Relaxed structures from a DFT study of the ligand transfer F* + AlCl(CH3)2 → CH3* + AlFCl(CH3), which hands CH3 to a top Hf atom (originally bonded to 5 F and 3 O; already with 1 CH3 in place of as many F) on fluorinated monoclinic HfO2(-111), with 18.3 F per nm²

They can include metastable forms and reference structures, such as a clean host or a free molecule. Learned potentials proposed many of the starting structures, and made any amorphous part.

A slab (CF47H3Hf36O48), relaxed in r2SCAN+rVV10 with the first 48 atoms held:
135
Lattice="11.8704 0 0 -4.9449 11.0328 0 0 0 27.5" pbc="T T F"
F 9.338 1.95 6.002
F 3.736 5.632 6
F -1.868 9.308 6
F 6.496 1.331 6.55
F 0.893 5.012 6.549
F 7.156 8.689 6.55
F 2.478 2.904 6.79
F 8.741 6.584 6.793
F 3.136 10.257 6.793
F -0.059 2.375 6.91
F 6.208 6.051 6.912
F 0.603 9.726 6.913
F 7.902 3.656 7.112
F 2.297 7.333 7.113
F -3.308 11.009 7.113
F 10.588 0.273 7.436
F 4.982 3.952 7.436
F -0.624 7.63 7.437
O 4.238 0.622 7.831
Hf 9.644 2.478 7.787
O -1.368 4.301 7.831
Hf 4.039 6.155 7.787
O 4.898 7.978 7.832
Hf -1.566 9.832 7.786
Hf 6.326 0.195 8.047
Hf 0.721 3.875 8.045
Hf 6.986 7.552 8.046
Hf 3.796 2.488 8.232
Hf -1.809 6.166 8.234
Hf 4.457 9.844 8.233
F 8.348 0.873 8.5
F 2.743 4.551 8.499
F -2.862 8.229 8.502
Hf 0.484 0.349 8.714
Hf 6.749 4.027 8.713
Hf 1.143 7.705 8.713
F 1.806 2.053 8.871
O 5.873 2.157 8.941
F 8.072 5.729 8.873
O 0.267 5.835 8.941
F 2.467 9.407 8.875
O 6.533 9.512 8.942
O -0.677 2.062 9.205
O 5.588 5.74 9.205
O -0.017 9.419 9.206
O 8.494 3.226 9.455
O 2.889 6.904 9.455
O -2.716 10.583 9.456
O 3.812 2.915 10.169
O -1.794 6.591 10.173
O 4.472 10.268 10.172
O 6.602 0.202 10.479
O 0.995 3.881 10.479
O 7.262 7.559 10.481
O 0.212 0.249 10.818
O 6.477 3.93 10.817
O 0.872 7.606 10.816
Hf 5.502 1.972 11.088
Hf -0.102 5.649 11.089
Hf 6.165 9.328 11.091
O 4.212 0.417 11.268
Hf -0.292 2.311 11.303
O -1.395 4.097 11.275
Hf 5.973 5.99 11.298
O 4.87 7.776 11.269
Hf 0.368 9.666 11.298
O 9.629 1.685 11.536
Hf 8.529 3.472 11.516
O 4.026 5.362 11.538
Hf 2.925 7.149 11.511
O -1.578 9.036 11.538
Hf -2.679 10.824 11.514
Hf 8.344 0.131 11.715
Hf 2.738 3.806 11.712
Hf -2.867 7.483 11.72
O 1.771 1.85 11.98
O 8.026 5.533 11.988
O 2.421 9.205 11.989
O 7.239 1.901 12.334
O 1.638 5.581 12.337
O -3.966 9.255 12.338
O 4.426 2.858 12.635
O -1.17 6.536 12.642
O 5.094 10.219 12.64
O -0.248 2.546 13.346
O 6.006 6.243 13.351
O 0.397 9.907 13.353
O 2.646 0.043 13.608
O 8.881 3.721 13.608
O 3.302 7.396 13.607
O 2.369 3.625 13.855
F 6.413 3.739 13.933
O -3.233 7.294 13.867
F 0.827 7.407 13.947
O 3.026 10.977 13.854
F 0.17 0.051 13.952
Hf 1.487 1.763 14.08
Hf 7.749 5.434 14.088
Hf 2.15 9.117 14.087
F 5.493 1.219 14.314
F -0.098 4.887 14.345
F 6.16 8.579 14.326
Hf 4.436 3.287 14.572
Hf -1.16 6.966 14.577
Hf 5.101 10.655 14.576
Hf 7.518 1.916 14.738
Hf 1.932 5.591 14.734
Hf -3.686 9.261 14.758
O 4.013 5.164 14.949
O 9.604 1.493 14.953
Hf 4.857 6.99 15.039
O -1.599 8.835 14.967
Hf -0.751 10.663 15.037
Hf -1.425 3.318 15.065
F 3.249 1.825 15.376
F -2.336 5.484 15.375
F 3.915 9.183 15.372
F 0.358 2.168 15.695
F 6.604 5.816 15.696
F 1.001 9.491 15.693
F 8.274 3.412 15.896
F 2.706 7.074 15.903
F -2.901 10.744 15.912
F 5.755 2.872 16.014
F 0.148 6.556 16.031
F 6.412 10.238 16.027
F 7.364 0.775 16.24
F 1.798 4.465 16.252
F 8.015 8.123 16.258
F 4.501 0.146 16.825
F 5.158 7.497 16.831
C -1.178 3.693 17.209
H -0.176 4.042 17.469
H -1.919 4.366 17.643
H 10.571 2.716 17.699

A slab (AlC3ClF47H9Hf36O48), relaxed in r2SCAN+rVV10 with the first 48 atoms held:
145
Lattice="11.8704 0 0 -4.9449 11.0328 0 0 0 27.5" pbc="T T F"
F 9.338 1.95 6.002
F 3.736 5.632 6
F -1.868 9.308 6
F 6.496 1.331 6.55
F 0.893 5.012 6.549
F 7.156 8.689 6.55
F 2.478 2.904 6.79
F 8.741 6.584 6.793
F 3.136 10.257 6.793
F -0.059 2.375 6.91
F 6.208 6.051 6.912
F 0.603 9.726 6.913
F 7.902 3.656 7.112
F 2.297 7.333 7.113
F -3.308 11.009 7.113
F 10.588 0.273 7.436
F 4.982 3.952 7.436
F -0.624 7.63 7.437
O 4.238 0.622 7.831
Hf 9.644 2.478 7.787
O -1.368 4.301 7.831
Hf 4.039 6.155 7.787
O 4.898 7.978 7.832
Hf -1.566 9.832 7.786
Hf 6.326 0.195 8.047
Hf 0.721 3.875 8.045
Hf 6.986 7.552 8.046
Hf 3.796 2.488 8.232
Hf -1.809 6.166 8.234
Hf 4.457 9.844 8.233
F 8.348 0.873 8.5
F 2.743 4.551 8.499
F -2.862 8.229 8.502
Hf 0.484 0.349 8.714
Hf 6.749 4.027 8.713
Hf 1.143 7.705 8.713
F 1.806 2.053 8.871
O 5.873 2.157 8.941
F 8.072 5.729 8.873
O 0.267 5.835 8.941
F 2.467 9.407 8.875
O 6.533 9.512 8.942
O -0.677 2.062 9.205
O 5.588 5.74 9.205
O -0.017 9.419 9.206
O 8.494 3.226 9.455
O 2.889 6.904 9.455
O -2.716 10.583 9.456
O 3.816 2.904 10.173
O -1.786 6.604 10.163
O 4.469 10.259 10.197
O 6.626 0.204 10.526
O 0.994 3.889 10.482
O 7.261 7.573 10.498
O 0.207 0.254 10.823
O 6.479 3.913 10.817
O 0.877 7.615 10.82
Hf 5.49 1.977 11.117
Hf -0.115 5.657 11.103
Hf 6.161 9.342 11.135
O -1.415 4.098 11.231
O 4.21 0.424 11.264
Hf -0.29 2.324 11.298
Hf 5.974 5.991 11.27
O 4.874 7.776 11.289
Hf 0.388 9.678 11.322
Hf 8.542 3.466 11.484
O 4.016 5.365 11.493
Hf 2.924 7.151 11.498
O -1.558 9.05 11.548
Hf -2.674 10.835 11.511
O 9.628 1.675 11.552
Hf 2.763 3.804 11.711
Hf -2.836 7.487 11.709
Hf 8.381 0.078 11.777
O 8.029 5.521 11.948
O 1.767 1.862 11.963
O 2.44 9.182 12.042
O 1.626 5.584 12.339
O -3.942 9.28 12.347
O 7.247 1.884 12.392
O -1.196 6.49 12.646
O 4.462 2.887 12.662
O 5.09 10.189 12.727
O -0.216 2.706 13.321
O 5.964 6.143 13.318
O 0.474 10.027 13.354
O 2.602 0.085 13.61
O 8.795 3.675 13.601
O 3.261 7.301 13.591
O 8.603 7.278 13.804
F 0.14 0.136 13.936
O 2.38 3.657 13.85
Hf 1.465 1.818 14.048
Hf 7.724 5.437 14.025
F 0.724 7.423 13.978
O 3.04 10.934 13.984
F 6.406 3.703 14.222
Hf 2.128 9.058 14.152
F 6.253 8.505 14.293
F 5.5 1.362 14.45
Hf 7.659 1.926 14.52
F -0.116 5.012 14.48
Hf 1.972 5.668 14.596
Hf -1.265 6.992 14.643
O 9.683 1.528 14.729
Hf 4.376 3.33 14.685
O -1.523 8.916 14.688
Hf -3.593 9.283 14.672
Hf 5.176 10.655 14.75
O 3.979 5.243 14.974
Hf 4.905 7.006 15.002
Hf -0.733 10.738 15.044
Hf -1.41 3.375 15.099
F 4.013 9.024 15.247
F 9.441 5.409 15.34
F 3.155 1.826 15.374
F 0.323 2.169 15.682
F 6.67 5.961 15.667
F 0.976 9.581 15.712
F 2.387 7.297 15.786
F 8.358 3.245 15.929
F 6.75 10.057 15.943
F -2.723 10.646 15.955
F -3.443 8.022 16.14
F 1.744 4.661 16.201
F 7.127 1.009 16.265
F -0.275 6.828 16.275
F 5.24 3.145 16.381
F 4.555 0.26 16.829
F 4.971 7.335 16.856
C -1.13 3.738 17.226
Cl 4.646 11.031 17.319
H -0.121 4.083 17.461
H 10.607 2.77 17.727
H -1.856 4.434 17.652
Al 7.453 0.566 18.031
H 2.053 9.055 17.99
H 8.212 2.945 18.631
C 1.8 9.902 18.631
H 0.714 9.919 18.748
H 6.488 2.732 18.895
C 7.461 2.241 18.994
H 2.23 9.687 19.616
H 7.637 2.09 20.062

A slab (AlC3ClF47H9Hf36O48), relaxed in r2SCAN+rVV10 with the first 48 atoms held:
145
Lattice="11.8704 0 0 -4.9449 11.0328 0 0 0 27.5" pbc="T T F"
F 9.338 1.95 6.002
F 3.736 5.632 6
F -1.868 9.308 6
F 6.496 1.331 6.55
F 0.893 5.012 6.549
F 7.156 8.689 6.55
F 2.478 2.904 6.79
F 8.741 6.584 6.793
F 3.136 10.257 6.793
F -0.059 2.375 6.91
F 6.208 6.051 6.912
F 0.603 9.726 6.913
F 7.902 3.656 7.112
F 2.297 7.333 7.113
F -3.308 11.009 7.113
F 10.588 0.273 7.436
F 4.982 3.952 7.436
F -0.624 7.63 7.437
O 4.238 0.622 7.831
Hf 9.644 2.478 7.787
O -1.368 4.301 7.831
Hf 4.039 6.155 7.787
O 4.898 7.978 7.832
Hf -1.566 9.832 7.786
Hf 6.326 0.195 8.047
Hf 0.721 3.875 8.045
Hf 6.986 7.552 8.046
Hf 3.796 2.488 8.232
Hf -1.809 6.166 8.234
Hf 4.457 9.844 8.233
F 8.348 0.873 8.5
F 2.743 4.551 8.499
F -2.862 8.229 8.502
Hf 0.484 0.349 8.714
Hf 6.749 4.027 8.713
Hf 1.143 7.705 8.713
F 1.806 2.053 8.871
O 5.873 2.157 8.941
F 8.072 5.729 8.873
O 0.267 5.835 8.941
F 2.467 9.407 8.875
O 6.533 9.512 8.942
O -0.677 2.062 9.205
O 5.588 5.74 9.205
O -0.017 9.419 9.206
O 8.494 3.226 9.455
O 2.889 6.904 9.455
O -2.716 10.583 9.456
O 3.814 2.908 10.193
O -1.793 6.578 10.167
O 4.473 10.28 10.173
O 6.6 0.225 10.508
O 1.014 3.876 10.509
O 7.263 7.569 10.471
O 0.216 0.253 10.82
O 6.475 3.927 10.823
O 0.868 7.592 10.813
Hf 5.494 1.987 11.137
Hf -0.093 5.64 11.089
Hf 6.146 9.341 11.108
O 4.858 7.779 11.208
O 4.208 0.421 11.294
Hf -0.282 2.311 11.31
O -1.392 4.097 11.273
Hf 5.968 6.001 11.276
Hf 0.369 9.672 11.293
O 9.63 1.691 11.53
Hf 8.535 3.474 11.518
O 4.032 5.365 11.541
Hf 2.925 7.151 11.489
O -1.592 9.037 11.514
Hf -2.679 10.827 11.504
Hf 8.366 0.123 11.73
Hf -2.862 7.479 11.689
Hf 2.771 3.784 11.769
O 1.788 1.83 12.004
O 8.003 5.547 11.979
O 2.403 9.206 11.957
O 7.254 1.916 12.379
O 1.652 5.565 12.368
O -3.982 9.257 12.355
O -1.17 6.543 12.615
O 4.429 2.858 12.727
O 5.107 10.203 12.67
O -0.232 2.529 13.343
O 6.02 6.383 13.327
O 0.365 9.856 13.344
O 3.35 7.477 13.541
O 8.87 3.776 13.594
O -2.358 10.997 13.617
O -3.215 7.305 13.843
O 3.004 10.933 13.838
O 2.352 3.575 13.917
F 0.832 7.37 13.944
F 6.371 3.832 13.954
Hf 1.465 1.732 14.105
Hf 7.747 5.46 14.07
Hf 2.118 9.108 14.066
F 0.125 0.001 14.177
F 5.508 1.137 14.283
F -0.172 4.904 14.302
F 6.161 8.681 14.517
Hf -1.17 6.957 14.565
Hf -3.586 9.275 14.623
Hf 7.532 1.905 14.691
Hf 4.456 3.321 14.738
O 3.986 5.232 14.695
Hf 1.893 5.55 14.663
Hf 5.012 10.665 14.68
O 9.606 1.547 14.786
Hf 4.823 7.032 14.921
O -1.565 8.83 14.964
Hf -1.434 3.337 15.09
Hf -0.742 10.671 15.07
F 3.288 1.738 15.339
F -2.386 5.517 15.392
F 3.873 9.083 15.41
F 0.337 2.186 15.708
F 6.564 5.878 15.655
F 1.006 9.511 15.693
F 2.641 7.039 15.816
F 5.989 2.672 15.935
F 8.325 3.395 15.876
F -2.905 10.725 15.918
F 0.053 6.594 16.057
F 7.599 0.674 16.17
F 1.567 4.499 16.187
F 7.956 8.27 16.214
F 5.913 10.496 16.366
F 4.518 0.13 16.861
F 4.892 7.047 16.953
C -1.24 3.645 17.245
Cl 4.083 3.991 17.38
H -0.231 3.911 17.563
H 10.413 2.659 17.684
H 9.912 4.348 17.672
H 7.27 4.704 18.064
Al 5.004 5.853 18.38
H 7.486 6.424 18.397
C 6.898 5.539 18.664
H 2.696 6.624 19.142
C 3.669 6.492 19.624
H 7.12 5.308 19.709
H 3.953 7.455 20.058
H 3.524 5.797 20.455

A slab (AlC3ClF47H9Hf36O48), relaxed in r2SCAN+rVV10 with the first 48 atoms held:
145
Lattice="11.8704 0 0 -4.9449 11.0328 0 0 0 27.5" pbc="T T F"
F 9.338 1.95 6.002
F 3.736 5.632 6
F -1.868 9.308 6
F 6.496 1.331 6.55
F 0.893 5.012 6.549
F 7.156 8.689 6.55
F 2.478 2.904 6.79
F 8.741 6.584 6.793
F 3.136 10.257 6.793
F -0.059 2.375 6.91
F 6.208 6.051 6.912
F 0.603 9.726 6.913
F 7.902 3.656 7.112
F 2.297 7.333 7.113
F -3.308 11.009 7.113
F 10.588 0.273 7.436
F 4.982 3.952 7.436
F -0.624 7.63 7.437
O 4.238 0.622 7.831
Hf 9.644 2.478 7.787
O -1.368 4.301 7.831
Hf 4.039 6.155 7.787
O 4.898 7.978 7.832
Hf -1.566 9.832 7.786
Hf 6.326 0.195 8.047
Hf 0.721 3.875 8.045
Hf 6.986 7.552 8.046
Hf 3.796 2.488 8.232
Hf -1.809 6.166 8.234
Hf 4.457 9.844 8.233
F 8.348 0.873 8.5
F 2.743 4.551 8.499
F -2.862 8.229 8.502
Hf 0.484 0.349 8.714
Hf 6.749 4.027 8.713
Hf 1.143 7.705 8.713
F 1.806 2.053 8.871
O 5.873 2.157 8.941
F 8.072 5.729 8.873
O 0.267 5.835 8.941
F 2.467 9.407 8.875
O 6.533 9.512 8.942
O -0.677 2.062 9.205
O 5.588 5.74 9.205
O -0.017 9.419 9.206
O 8.494 3.226 9.455
O 2.889 6.904 9.455
O -2.716 10.583 9.456
O 3.813 2.911 10.176
O -1.794 6.578 10.172
O 4.47 10.274 10.175
O 6.601 0.214 10.491
O 1.005 3.875 10.49
O 7.263 7.567 10.481
O 0.212 0.246 10.819
O 6.474 3.93 10.818
O 0.87 7.598 10.815
Hf 5.506 1.974 11.096
Hf -0.09 5.642 11.086
Hf 6.143 9.341 11.112
O 4.862 7.776 11.237
O 4.207 0.419 11.276
Hf -0.294 2.304 11.301
O -1.387 4.097 11.277
Hf 5.969 5.999 11.297
Hf 0.366 9.668 11.294
O 9.622 1.694 11.519
Hf 8.528 3.479 11.519
O 4.032 5.36 11.541
Hf 2.929 7.149 11.51
O -1.592 9.031 11.522
Hf -2.678 10.822 11.502
Hf 8.36 0.134 11.73
Hf 2.746 3.795 11.728
Hf -2.868 7.47 11.7
O 1.773 1.831 11.99
O 8.005 5.543 11.993
O 2.41 9.21 11.964
O 1.652 5.572 12.349
O 7.241 1.918 12.356
O -3.98 9.25 12.36
O -1.154 6.537 12.629
O 4.419 2.843 12.659
O 5.103 10.228 12.667
O -0.274 2.472 13.344
O 0.367 9.884 13.341
O 6.025 6.352 13.358
O 8.894 3.775 13.587
O 3.35 7.465 13.588
O -2.348 11.009 13.615
O 2.993 10.975 13.848
O 2.332 3.574 13.86
F 6.378 3.799 13.918
O -3.199 7.283 13.853
F 0.864 7.383 13.943
Hf 1.453 1.725 14.09
Hf 7.747 5.444 14.102
Hf 2.134 9.129 14.056
F -4.806 11.019 14.174
F 5.469 1.176 14.282
F -0.114 4.854 14.306
F 6.139 8.675 14.489
Hf 4.415 3.28 14.592
Hf -1.125 6.939 14.562
Hf -3.597 9.245 14.632
Hf 7.476 1.929 14.733
O 4.002 5.182 14.687
Hf 1.926 5.54 14.725
Hf 5.016 10.668 14.675
O 9.538 1.545 14.902
Hf 4.839 6.986 15.021
O -1.551 8.802 14.959
Hf -1.447 3.321 15.064
Hf -0.751 10.655 15.069
F 3.246 1.775 15.364
F -2.331 5.508 15.395
F 3.819 9.158 15.403
F 0.345 2.204 15.697
F 6.588 5.894 15.696
F 0.995 9.478 15.684
F 8.212 3.49 15.841
F 2.799 6.97 15.911
F -2.88 10.688 15.918
F 5.805 2.785 15.957
F 0.21 6.497 16.001
F 7.394 0.748 16.218
F 1.813 4.392 16.218
F 7.965 8.247 16.216
F 5.949 10.513 16.342
F 4.526 0.128 16.849
F 5.238 7.69 16.865
C -1.239 3.651 17.214
H -0.246 4.022 17.479
H 10.541 2.662 17.686
H 9.874 4.297 17.66
Cl 4.478 4.95 17.722
H 7.657 6.102 18.43
Al 5.217 6.874 18.559
H 2.848 7.76 18.976
C 7.082 6.756 19.091
H 7.562 7.739 19.078
C 3.813 7.844 19.484
H 4.049 8.91 19.566
H 7.186 6.361 20.105
H 3.667 7.474 20.503

A slab (C2F46H6Hf36O48), relaxed in r2SCAN+rVV10 with the first 48 atoms held:
138
Lattice="11.8704 0 0 -4.9449 11.0328 0 0 0 27.5" pbc="T T F"
F 9.338 1.95 6.002
F 3.736 5.632 6
F -1.868 9.308 6
F 6.496 1.331 6.55
F 0.893 5.012 6.549
F 7.156 8.689 6.55
F 2.478 2.904 6.79
F 8.741 6.584 6.793
F 3.136 10.257 6.793
F -0.059 2.375 6.91
F 6.208 6.051 6.912
F 0.603 9.726 6.913
F 7.902 3.656 7.112
F 2.297 7.333 7.113
F -3.308 11.009 7.113
F 10.588 0.273 7.436
F 4.982 3.952 7.436
F -0.624 7.63 7.437
O 4.238 0.622 7.831
Hf 9.644 2.478 7.787
O -1.368 4.301 7.831
Hf 4.039 6.155 7.787
O 4.898 7.978 7.832
Hf -1.566 9.832 7.786
Hf 6.326 0.195 8.047
Hf 0.721 3.875 8.045
Hf 6.986 7.552 8.046
Hf 3.796 2.488 8.232
Hf -1.809 6.166 8.234
Hf 4.457 9.844 8.233
F 8.348 0.873 8.5
F 2.743 4.551 8.499
F -2.862 8.229 8.502
Hf 0.484 0.349 8.714
Hf 6.749 4.027 8.713
Hf 1.143 7.705 8.713
F 1.806 2.053 8.871
O 5.873 2.157 8.941
F 8.072 5.729 8.873
O 0.267 5.835 8.941
F 2.467 9.407 8.875
O 6.533 9.512 8.942
O -0.677 2.062 9.205
O 5.588 5.74 9.205
O -0.017 9.419 9.206
O 8.494 3.226 9.455
O 2.889 6.904 9.455
O -2.716 10.583 9.456
O 4.479 10.29 10.136
O 3.782 2.921 10.187
O -1.795 6.533 10.181
O 6.532 0.214 10.452
O 0.979 3.851 10.507
O 7.295 7.556 10.461
O 0.23 0.238 10.777
O 6.471 3.945 10.821
O 0.865 7.605 10.821
Hf 6.177 9.302 11.041
Hf 5.438 2.011 11.132
Hf -0.071 5.622 11.098
O 4.881 7.772 11.157
Hf -0.336 2.233 11.29
Hf 5.973 5.994 11.285
Hf 0.353 9.676 11.337
O 4.168 0.435 11.35
O 9.564 1.685 11.487
Hf 8.505 3.488 11.546
O -1.348 4.036 11.489
O 4.038 5.383 11.538
Hf 2.933 7.171 11.509
Hf -2.704 10.834 11.526
Hf 8.28 0.126 11.614
O -1.595 9.057 11.572
Hf -2.856 7.465 11.706
Hf 2.756 3.818 11.783
O 8.045 5.55 11.987
O 2.399 9.246 11.955
O 1.738 1.897 12.07
O 7.171 1.918 12.315
O 1.68 5.596 12.341
O -3.997 9.277 12.35
O 5.066 10.175 12.514
O -1.14 6.544 12.596
O 4.422 2.92 12.709
O -0.38 1.322 13.269
O 6.037 6.317 13.333
O 0.499 10.057 13.39
O 3.475 7.615 13.5
O 8.574 3.662 13.632
O 8.077 0.056 13.748
O -2.502 10.993 13.715
O -3.182 7.279 13.837
O 2.234 3.572 13.946
F 0.904 7.461 13.919
Hf 1.368 1.684 14.132
Hf 7.724 5.436 14.113
Hf 2.265 9.186 14.107
F -0.041 4.916 14.272
Hf 5.3 10.918 14.276
F 6.305 3.735 14.449
F 5.424 1.39 14.524
Hf -1.116 6.809 14.54
F 6.266 8.795 14.456
Hf 7.652 1.972 14.564
Hf -3.429 9.192 14.688
Hf 4.259 3.316 14.771
O 3.937 5.288 14.798
Hf 1.862 5.592 14.815
O -1.391 8.742 14.836
O 9.61 1.585 15.05
Hf 4.873 7.096 14.971
Hf -0.627 10.655 15.175
F -4.7 10.92 15.238
F 4.078 9.45 15.286
F 3.101 1.692 15.423
F -2.442 5.532 15.409
F 6.6 5.972 15.702
F 2.693 7.287 15.731
F 1.102 9.516 15.731
F 0.204 2.439 15.767
F 0.256 6.52 16.021
F -2.49 10.419 16.126
F 7.259 0.991 16.168
F 8.321 3.313 16.268
F 8.033 8.239 16.279
F 1.939 4.506 16.377
F 4.927 3.242 16.548
Hf 10.237 2.758 16.692
F 5.056 7.594 16.793
F 4.727 0.197 16.916
H 10.36 0.192 17.782
H -1.659 5.445 17.802
C -1.116 4.504 17.895
H -0.046 4.732 17.938
C 10.164 1.196 18.177
H 9.152 1.173 18.601
H -1.38 4.096 18.89
H 10.87 1.373 18.994
